Relaxed surfaces of SrAcTiGaO6 (F-43m)

Miller indices refer to the conventional cell with roughly a = 7.8 Å. A slab's termination, or an adsorbate's site, needn't be the most stable one. Unless it was free, the lattice is the bulk crystal's, which may come from another functional.

A (311) slab (10 Ac, 10 Ga, 60 O, 10 Sr and 10 Ti atoms), relaxed in r2SCAN with the first 38 atoms held:
100
Lattice="9.6139 0 0 3.2046 10.6286 0 0 0 27.6339" pbc="T T F"
Sr 4.807 1.449 12.042
O 9.623 1.455 12.045
O 5.613 4.105 12.032
O 10.42 4.097 12.045
Sr 6.409 6.764 12.042
O 11.225 6.769 12.045
O 7.215 9.419 12.032
O 12.022 9.411 12.045
Ti 1.602 2.416 12.634
Ti 3.205 7.73 12.634
O 2.399 0.734 13.222
O 7.206 0.726 13.235
O 3.196 3.376 13.222
Ac 8.012 3.382 13.225
O 4.001 6.048 13.222
O 8.808 6.04 13.235
O 4.798 8.691 13.222
Ac 9.614 8.696 13.225
Ga 4.807 4.348 13.817
Ga 6.409 9.662 13.817
Sr 0 0 14.409
O 4.816 0.005 14.412
O 5.613 2.648 14.412
O 0.806 2.656 14.399
Sr 1.602 5.314 14.409
O 6.418 5.32 14.412
O 2.408 7.97 14.399
O 7.215 7.962 14.412
Ti 6.409 0.966 15
Ti 8.012 6.281 15
Ac 3.205 1.932 15.592
O 8.003 1.927 15.589
O 4.001 4.591 15.602
O 8.808 4.599 15.589
Ac 4.807 7.247 15.592
O 9.605 7.241 15.589
O 5.604 9.905 15.602
O 10.411 9.913 15.589
O 8.458 0.398 7.475
Ti 3.687 10.494 7.693
O 8.968 8.65 8.491
Ac 6.42 1.18 8.61
O 2.386 3.416 8.606
O 7.401 3.632 8.592
O 3.319 6.45 8.594
O 1.306 0.979 8.742
Ac 8.077 6.164 8.706
O 3.705 9.091 8.716
Ga 3.162 1.932 9.222
Ga 4.771 7.28 9.213
O 4.088 0.282 9.369
O 6.404 8.199 9.41
O 10.212 5.614 9.641
Sr 11.214 7.989 9.623
O 4.907 2.829 9.692
Sr 9.712 3.055 9.69
O 5.768 5.61 9.672
Ti 8.084 9.125 9.985
Ti 6.399 3.937 10.243
Ac 3.123 4.851 10.451
O 9.743 10.157 10.604
O 7.37 2.045 10.705
O 7.985 4.817 10.937
O 8.68 7.515 10.858
O 4.126 7.579 10.949
O 2.477 2.011 10.958
Ac 4.943 10.102 11.009
Ga 9.631 5.788 11.5
Ga 7.992 0.474 11.594
Ga 9.636 2.887 16.198
Ga 11.228 8.227 16.203
O 5.528 1.142 16.664
O 0.86 1.209 16.703
O 1.66 3.901 16.69
Sr 7.922 9.284 16.68
O 7.229 6.479 16.79
O 2.477 6.558 16.782
O 3.182 9.179 16.843
Sr 6.33 3.801 16.95
Ti 3.255 4.821 17.533
Ti 4.735 10.203 17.562
Ac 9.679 5.63 17.826
O 3.915 3.114 17.946
O 3.156 0.611 18.036
O 8.969 3.163 18.003
O 10.278 8.248 17.983
O 5.566 8.498 18.026
Ac 7.972 0.742 18.065
O 4.921 5.828 18.144
Ga 6.405 6.927 18.426
Ga 4.844 1.378 18.475
Sr 1.637 2.447 18.932
O 6.361 2.248 18.957
O 2.174 5.102 19.01
Sr 2.984 7.782 19.104
O 8.76 10.235 19.066
O 3.768 10.618 19.054
O 7.984 7.146 19.371
Ti 9.315 8.573 19.539
O 10.673 8.43 20.585
